Relaxed structures: Fm-3m Pt(110) on Im-3 CoSb3(110)

11 cells of Pt(110) on 2 of CoSb3(110), with [3-3-2] along [001]; the film is strained by −2.3% and −2.3% in the plane and +4.2% along its normal. The learned potential PET-MAD placed the film on the substrate, for up to three pairs of terminations. DFT then relaxed up to 6 Å on each side of the interface, with the rest of the substrate held and the rest of the film rigid, and the same atoms of each slab alone.

The interface (Co32Pt99Sb96), relaxed in r2SCAN+rVV10:
227
Lattice="5.2073 7.3643 0 -10.4147 7.3643 0 0 0 51.2" pbc="T T F"
Co -6.56 7.431 6.85
Co 1.251 7.431 6.85
Sb -3.426 4.216 7.628
Sb -7.737 5.483 7.633
Sb 0.074 5.483 7.633
Sb -7.865 9.313 7.572
Sb -0.054 9.314 7.572
Sb -6.029 11.58 7.628
Sb -1.018 2.501 8.745
Sb -3.622 9.865 8.745
Sb -5.137 7.417 8.754
Sb 2.674 7.417 8.754
Sb -9.443 6.685 9.649
Sb -1.632 6.685 9.649
Co 1.281 1.845 9.739
Co -1.322 9.21 9.739
Sb -6.083 4.322 9.793
Sb 1.728 4.322 9.793
Co -3.873 5.501 9.756
Co -6.476 12.865 9.756
Sb -6.932 8.633 10.812
Sb 0.879 8.633 10.812
Sb -2.676 3.628 10.869
Sb -5.279 10.992 10.869
Sb -7.762 5.488 11.832
Sb 0.049 5.488 11.832
Sb 0.03 1.807 11.921
Sb -4.287 6.73 11.941
Sb 3.524 6.73 11.941
Sb -2.573 9.171 11.921
Co -1.302 3.682 12.955
Co -6.509 7.364 12.955
Co 1.302 7.364 12.955
Co -3.906 11.046 12.955
Sb -2.642 5.554 13.969
Sb -8.72 8.004 13.969
Sb -0.909 8.004 13.969
Sb -5.246 12.918 13.969
Sb -2.642 1.868 14.069
Sb -5.246 9.233 14.069
Sb 0.039 3.74 15.083
Sb -6.117 6.081 15.083
Sb 1.694 6.081 15.083
Sb -2.565 11.104 15.083
Co 1.302 1.841 16.144
Sb -4.298 3.039 16.097
Co -3.905 5.523 16.144
Co 3.906 5.523 16.144
Co -1.302 9.205 16.144
Sb -6.902 10.403 16.097
Sb -0.91 0.643 16.191
Sb -3.513 8.007 16.191
Sb -1.694 4.965 17.205
Sb -7.85 7.306 17.205
Sb -0.039 7.306 17.205
Sb -4.298 12.329 17.205
Sb -2.565 1.814 18.219
Sb -5.169 9.178 18.219
Sb 0.91 3.042 18.319
Sb -5.169 5.493 18.319
Sb 2.642 5.493 18.319
Sb -1.694 10.406 18.319
Co -1.302 3.682 19.333
Co -6.509 7.364 19.333
Co 1.302 7.364 19.333
Co -3.906 11.046 19.333
Sb -3.513 4.322 20.347
Sb -7.85 9.236 20.347
Sb -0.039 9.236 20.347
Sb -6.117 11.686 20.347
Sb -7.85 5.551 20.447
Sb -0.039 5.551 20.447
Sb -0.91 2.399 21.46
Sb -5.169 7.422 21.46
Sb 2.642 7.422 21.46
Sb -3.513 9.763 21.46
Co 1.302 1.841 22.522
Co -3.905 5.523 22.522
Co 3.906 5.523 22.522
Sb -9.505 6.721 22.474
Sb -1.694 6.721 22.474
Co -1.302 9.205 22.522
Sb -6.117 4.325 22.569
Sb 1.694 4.325 22.569
Sb -2.642 3.624 23.583
Sb -6.902 8.647 23.583
Sb 0.909 8.647 23.583
Sb -5.246 10.989 23.583
Sb -7.772 5.496 24.596
Sb 0.039 5.496 24.596
Sb 0.039 1.811 24.697
Sb -4.298 6.724 24.697
Sb 3.513 6.724 24.697
Sb -2.565 9.175 24.697
Co -1.302 3.682 25.71
Co -6.509 7.364 25.71
Co 1.302 7.364 25.71
Co -3.906 11.046 25.71
Sb -2.623 5.584 26.68
Sb -8.743 7.949 26.731
Sb -0.906 7.991 26.704
Sb -2.614 1.849 26.819
Sb -5.263 9.249 26.834
Sb -5.27 12.921 26.764
Sb 0.101 3.718 27.759
Sb -2.562 11.13 27.79
Sb -6.119 6.101 27.858
Sb 1.703 6.094 27.893
Sb -4.33 3.127 28.648
Co -3.889 5.569 28.811
Co -1.268 9.215 28.827
Sb -6.975 10.448 28.793
Co -9.117 9.161 28.874
Co 3.878 5.528 28.991
Sb 4.205 8.043 29.045
Sb -3.535 8.079 28.968
Sb -1.656 5.021 29.845
Sb -0.07 7.334 30.029
Sb -4.297 12.337 30.045
Sb -7.87 7.272 30.113
Sb -1.485 10.6 30.828
Sb 0.774 2.834 30.965
Sb -5.254 9.339 31.023
Sb -2.798 2.165 31.116
Sb -4.757 5.609 31.15
Sb 2.846 5.506 31.456
Co -1.195 3.796 32.011
Co -3.608 10.898 31.981
Pt -2.39 5.926 32.319
Pt -6.34 7.277 32.33
Pt 0.34 6.359 32.449
Pt -3.558 13.365 32.561
Pt -4.316 3.681 32.821
Pt 2.722 7.695 32.893
Pt -8.093 10.467 32.947
Pt -0.118 1.666 33.022
Pt -3.793 8.365 32.962
Pt -5.743 11.781 32.969
Pt -1.509 9.763 33.171
Pt 0.095 4.177 34.232
Pt -6.54 4.918 34.158
Pt -8.312 8.048 34.214
Pt -2.219 2.772 34.292
Pt -4.156 6.113 34.314
Pt 0.646 8.734 34.316
Pt -5.978 9.372 34.305
Pt 2.493 5.436 34.389
Pt -1.668 7.376 34.372
Pt -5.504 14.111 34.354
Pt -3.647 10.821 34.452
Pt -4.364 3.767 35.72
Pt -1.979 5.065 35.726
Pt -6.243 7.087 35.726
Pt -0.079 1.744 35.786
Pt 0.392 6.4 35.758
Pt 2.757 7.765 35.796
Pt -3.853 8.401 35.831
Pt -8.12 10.399 35.759
Pt -5.768 11.765 35.829
Pt -3.393 13.144 35.754
Pt -1.479 9.772 35.858
Pt -2.226 2.749 37.2
Pt 0.16 4.057 37.194
Pt -6.474 4.762 37.187
Pt 2.52 5.396 37.231
Pt -4.099 6.052 37.209
Pt -1.719 7.38 37.231
Pt -8.363 8.077 37.202
Pt 0.641 8.749 37.222
Pt -5.997 9.397 37.225
Pt -3.629 10.771 37.241
Pt -5.52 14.112 37.236
Pt -0.08 1.718 38.666
Pt -4.34 3.726 38.666
Pt -1.973 5.065 38.666
Pt 0.394 6.404 38.666
Pt -6.234 7.073 38.666
Pt 2.761 7.743 38.666
Pt -3.867 8.412 38.666
Pt -1.5 9.751 38.666
Pt -8.127 10.421 38.666
Pt -5.761 11.76 38.666
Pt -3.394 13.099 38.666
Pt -2.21 2.721 40.098
Pt 0.157 4.06 40.098
Pt -6.471 4.73 40.098
Pt 2.524 5.399 40.098
Pt -4.104 6.069 40.098
Pt -1.737 7.408 40.098
Pt -8.364 8.077 40.098
Pt 0.63 8.747 40.098
Pt -5.997 9.416 40.098
Pt -3.63 10.755 40.098
Pt -5.524 14.102 40.098
Pt -0.081 1.717 41.557
Pt -4.341 3.725 41.557
Pt -1.974 5.064 41.557
Pt 0.393 6.403 41.557
Pt -6.235 7.072 41.557
Pt 2.76 7.742 41.557
Pt -3.868 8.412 41.557
Pt -1.501 9.75 41.557
Pt -8.128 10.42 41.557
Pt -5.761 11.759 41.557
Pt -3.394 13.098 41.557
Pt -2.214 2.723 43.067
Pt 0.153 4.062 43.067
Pt -6.475 4.731 43.067
Pt 2.52 5.401 43.067
Pt -4.108 6.07 43.067
Pt -1.741 7.409 43.067
Pt -8.369 8.078 43.067
Pt 0.626 8.748 43.067
Pt -6.002 9.417 43.067
Pt -3.635 10.756 43.067
Pt -5.528 14.104 43.067
Pt -0.085 1.719 44.348
Pt -4.345 3.727 44.348
Pt -1.978 5.066 44.348
Pt 0.389 6.405 44.348
Pt -6.239 7.075 44.348
Pt 2.755 7.744 44.348
Pt -3.872 8.414 44.348
Pt -1.505 9.753 44.348
Pt -8.133 10.422 44.348
Pt -5.766 11.761 44.348
Pt -3.399 13.1 44.348

The strained slab of Fm-3m Pt(110) alone (Pt99), relaxed in r2SCAN+rVV10:
99
Lattice="5.2073 7.3643 0 -10.4147 7.3643 0 0 0 25.6" pbc="T T F"
Pt -0.085 1.708 7.164
Pt -4.346 3.717 7.164
Pt -1.979 5.056 7.164
Pt 0.388 6.395 7.164
Pt -6.239 7.064 7.164
Pt 2.755 7.734 7.164
Pt -3.872 8.403 7.164
Pt -1.505 9.742 7.164
Pt -8.133 10.412 7.164
Pt -5.766 11.751 7.164
Pt -3.399 13.089 7.164
Pt -2.216 2.712 8.436
Pt 0.152 4.051 8.436
Pt -6.476 4.721 8.436
Pt 2.519 5.39 8.436
Pt -4.109 6.06 8.436
Pt -1.742 7.399 8.436
Pt -8.37 8.068 8.436
Pt 0.625 8.738 8.436
Pt -6.003 9.407 8.436
Pt -3.636 10.746 8.436
Pt -5.529 14.094 8.436
Pt -0.086 1.708 9.943
Pt -4.346 3.717 9.943
Pt -1.979 5.056 9.943
Pt 0.388 6.395 9.943
Pt -6.24 7.064 9.943
Pt 2.755 7.734 9.943
Pt -3.873 8.403 9.943
Pt -1.506 9.742 9.943
Pt -8.133 10.412 9.943
Pt -5.766 11.751 9.943
Pt -3.399 13.089 9.943
Pt -2.216 2.713 11.36
Pt 0.151 4.052 11.36
Pt -6.476 4.721 11.36
Pt 2.518 5.391 11.36
Pt -4.109 6.06 11.36
Pt -1.742 7.399 11.36
Pt -8.37 8.069 11.36
Pt 0.625 8.738 11.36
Pt -6.003 9.407 11.36
Pt -3.636 10.746 11.36
Pt -5.529 14.094 11.36
Pt -0.085 1.708 12.804
Pt -4.346 3.717 12.804
Pt -1.979 5.056 12.804
Pt 0.388 6.395 12.804
Pt -6.239 7.064 12.804
Pt 2.755 7.734 12.804
Pt -3.872 8.403 12.804
Pt -1.505 9.742 12.804
Pt -8.133 10.412 12.804
Pt -5.766 11.751 12.804
Pt -3.399 13.089 12.804
Pt -2.216 2.712 14.237
Pt 0.151 4.051 14.237
Pt -6.476 4.721 14.237
Pt 2.518 5.39 14.237
Pt -4.109 6.059 14.237
Pt -1.742 7.398 14.237
Pt -8.37 8.068 14.237
Pt 0.625 8.737 14.237
Pt -6.003 9.407 14.237
Pt -3.636 10.746 14.237
Pt -5.529 14.093 14.237
Pt -0.086 1.708 15.696
Pt -4.347 3.716 15.696
Pt -1.98 5.055 15.696
Pt 0.387 6.394 15.696
Pt -6.24 7.063 15.696
Pt 2.754 7.733 15.696
Pt -3.873 8.402 15.696
Pt -1.506 9.741 15.696
Pt -8.134 10.411 15.696
Pt -5.767 11.75 15.696
Pt -3.4 13.089 15.696
Pt -2.22 2.713 17.206
Pt 0.147 4.053 17.206
Pt -6.48 4.722 17.206
Pt 2.514 5.391 17.206
Pt -4.113 6.061 17.206
Pt -1.746 7.4 17.206
Pt -8.374 8.069 17.206
Pt 0.621 8.739 17.206
Pt -6.007 9.408 17.206
Pt -3.64 10.747 17.206
Pt -5.534 14.095 17.206
Pt -0.09 1.71 18.486
Pt -4.351 3.718 18.486
Pt -1.984 5.057 18.486
Pt 0.383 6.396 18.486
Pt -6.244 7.066 18.486
Pt 2.75 7.735 18.486
Pt -3.877 8.405 18.486
Pt -1.51 9.743 18.486
Pt -8.138 10.413 18.486
Pt -5.771 11.752 18.486
Pt -3.404 13.091 18.486

The interface (Co32Pt99Sb96), relaxed in r2SCAN+rVV10:
227
Lattice="5.2073 7.3643 0 -10.4147 7.3643 0 0 0 51.2" pbc="T T F"
Co -3.97 5.29 6.789
Co -6.573 12.654 6.789
Sb 1.929 3.842 6.93
Sb -0.675 11.207 6.93
Sb -6.895 8.654 7.628
Sb 0.916 8.654 7.628
Sb -2.613 3.575 7.722
Sb -5.217 10.94 7.722
Sb -0.001 1.815 8.66
Sb -4.342 6.766 8.659
Sb 3.469 6.766 8.659
Sb -2.604 9.18 8.66
Sb 0.364 5.242 8.85
Sb -2.24 12.606 8.85
Co -1.289 3.678 9.817
Co -6.525 7.354 9.77
Co 1.286 7.354 9.77
Co -3.893 11.042 9.817
Sb -2.658 5.577 10.745
Sb -8.759 8.014 10.726
Sb -0.948 8.014 10.726
Sb -5.261 12.942 10.745
Sb -5.23 9.214 10.862
Sb 2.581 9.214 10.862
Sb 0.037 3.739 11.925
Sb -6.12 6.09 11.915
Sb 1.691 6.09 11.915
Sb -2.566 11.104 11.925
Co 1.302 1.841 12.947
Sb -4.298 3.039 12.9
Co -3.905 5.523 12.947
Co 3.906 5.523 12.947
Co -1.302 9.205 12.947
Sb -6.902 10.403 12.9
Sb -0.91 0.643 12.994
Sb -3.513 8.007 12.994
Sb -1.694 4.965 14.008
Sb -7.85 7.306 14.008
Sb -0.039 7.306 14.008
Sb -4.298 12.329 14.008
Sb -2.565 1.814 15.022
Sb -5.169 9.178 15.022
Sb 0.91 3.042 15.122
Sb -5.169 5.493 15.122
Sb 2.642 5.493 15.122
Sb -1.694 10.406 15.122
Co -1.302 3.682 16.136
Co -6.509 7.364 16.136
Co 1.302 7.364 16.136
Co -3.906 11.046 16.136
Sb -3.513 4.322 17.15
Sb -7.85 9.236 17.15
Sb -0.039 9.236 17.15
Sb -6.117 11.686 17.15
Sb -7.85 5.551 17.25
Sb -0.039 5.551 17.25
Sb -0.91 2.399 18.264
Sb -5.169 7.422 18.264
Sb 2.642 7.422 18.264
Sb -3.513 9.763 18.264
Co 1.302 1.841 19.325
Co -3.905 5.523 19.325
Co 3.906 5.523 19.325
Sb -9.505 6.721 19.277
Sb -1.694 6.721 19.277
Co -1.302 9.205 19.325
Sb -6.117 4.325 19.372
Sb 1.694 4.325 19.372
Sb -2.642 3.624 20.386
Sb -6.902 8.647 20.386
Sb 0.909 8.647 20.386
Sb -5.246 10.989 20.386
Sb -7.772 5.496 21.4
Sb 0.039 5.496 21.4
Sb 0.039 1.811 21.5
Sb -4.298 6.724 21.5
Sb 3.513 6.724 21.5
Sb -2.565 9.175 21.5
Co -1.302 3.682 22.513
Co -6.509 7.364 22.513
Co 1.302 7.364 22.513
Co -3.906 11.046 22.513
Sb -2.642 5.554 23.527
Sb -8.72 8.004 23.527
Sb -0.909 8.004 23.527
Sb -5.246 12.918 23.527
Sb -2.642 1.868 23.627
Sb -5.246 9.233 23.627
Sb 0.039 3.74 24.641
Sb -6.117 6.081 24.641
Sb 1.694 6.081 24.641
Sb -2.565 11.104 24.641
Sb -0.91 0.643 25.749
Co 1.302 1.841 25.702
Sb -4.298 3.039 25.655
Co -3.905 5.523 25.702
Co 3.906 5.523 25.702
Sb -3.513 8.007 25.749
Co -1.302 9.205 25.702
Sb -6.902 10.403 25.655
Sb -1.687 4.986 26.701
Sb 0.002 7.321 26.733
Sb -7.833 7.298 26.757
Sb -4.298 12.32 26.766
Sb -2.552 1.828 27.741
Sb 0.954 3.079 27.834
Sb -5.174 9.187 27.777
Sb -1.688 10.462 27.846
Sb -5.135 5.517 27.91
Sb 2.755 5.54 28.004
Co -1.316 3.708 28.796
Co -6.492 7.35 28.905
Co 1.339 7.439 28.882
Co -3.918 11.043 28.919
Sb -0.049 5.631 29.741
Sb -7.712 9.352 29.805
Sb -0.061 9.256 29.906
Sb -2.807 13.002 29.931
Sb -3.551 4.177 29.956
Sb -6.076 11.695 30.293
Sb -0.549 2.894 30.934
Sb -3.269 9.706 30.871
Sb -5.523 7.093 31.303
Sb 2.299 7.699 31.331
Co 1.557 2.261 31.908
Sb -1.691 6.445 31.854
Sb -9.394 7.191 31.871
Pt 0.912 4.729 32.036
Co -1.25 8.938 32.017
Pt -3.926 5.114 32.344
Pt 3.981 6.113 32.475
Pt -7.34 5.616 32.557
Pt 1.078 9.806 32.565
Pt -6.855 10.92 32.759
Pt -3.574 7.916 32.892
Pt -0.8 1.542 33.033
Pt -7.101 8.306 33.049
Pt 0.444 7.214 33.109
Pt -2.923 10.586 33.183
Pt -2.292 3.463 34.246
Pt -0.572 11.409 34.175
Pt -4.731 12.182 34.254
Pt 1.479 2.765 34.375
Pt 2.041 5.443 34.38
Pt -1.794 6.092 34.428
Pt -5.481 6.702 34.413
Pt -5.127 9.513 34.406
Pt -9.363 7.404 34.496
Pt -1.284 8.813 34.51
Pt 2.472 8.129 34.56
Pt -7.659 5.726 35.73
Pt -0.151 4.433 35.769
Pt -3.88 5.079 35.789
Pt -6.776 11.14 35.801
Pt -0.609 1.787 35.869
Pt 4.149 6.44 35.858
Pt 0.358 7.101 35.919
Pt -3.47 7.806 35.876
Pt -7.197 8.432 35.876
Pt 0.834 9.809 35.875
Pt -2.972 10.491 35.87
Pt -0.828 11.474 37.242
Pt -4.613 12.149 37.246
Pt 1.529 2.772 37.26
Pt -2.249 3.444 37.275
Pt 2.014 5.428 37.278
Pt -1.794 6.098 37.273
Pt -5.563 6.76 37.291
Pt -9.327 7.443 37.297
Pt 2.491 8.119 37.344
Pt -1.314 8.79 37.31
Pt -5.114 9.472 37.309
Pt -0.594 1.759 38.733
Pt -0.121 4.437 38.733
Pt -3.908 5.106 38.733
Pt -7.695 5.776 38.733
Pt 4.14 6.445 38.733
Pt 0.352 7.115 38.733
Pt -3.435 7.784 38.733
Pt -7.222 8.454 38.733
Pt 0.826 9.793 38.733
Pt -2.961 10.462 38.733
Pt -6.748 11.132 38.733
Pt 1.536 2.763 40.166
Pt -2.252 3.432 40.166
Pt 2.009 5.441 40.166
Pt -1.778 6.11 40.166
Pt -5.565 6.78 40.166
Pt -9.353 7.449 40.166
Pt 2.482 8.119 40.166
Pt -1.305 8.788 40.166
Pt -5.092 9.457 40.166
Pt -0.831 11.466 40.166
Pt -4.619 12.135 40.166
Pt -0.595 1.758 41.625
Pt -0.121 4.436 41.625
Pt -3.909 5.105 41.625
Pt -7.696 5.775 41.625
Pt 4.139 6.444 41.625
Pt 0.352 7.114 41.625
Pt -3.435 7.783 41.625
Pt -7.222 8.453 41.625
Pt 0.825 9.791 41.625
Pt -2.962 10.461 41.625
Pt -6.749 11.13 41.625
Pt 1.538 2.759 43.135
Pt -2.249 3.429 43.135
Pt 2.012 5.437 43.135
Pt -1.776 6.107 43.135
Pt -5.563 6.776 43.135
Pt -9.35 7.446 43.135
Pt 2.485 8.115 43.135
Pt -1.302 8.785 43.135
Pt -5.089 9.454 43.135
Pt -0.829 11.463 43.135
Pt -4.616 12.132 43.135
Pt -0.591 1.754 44.415
Pt -0.118 4.432 44.415
Pt -3.905 5.102 44.415
Pt -7.692 5.771 44.415
Pt 4.143 6.441 44.415
Pt 0.355 7.11 44.415
Pt -3.432 7.78 44.415
Pt -7.219 8.449 44.415
Pt 0.829 9.788 44.415
Pt -2.958 10.458 44.415
Pt -6.745 11.127 44.415
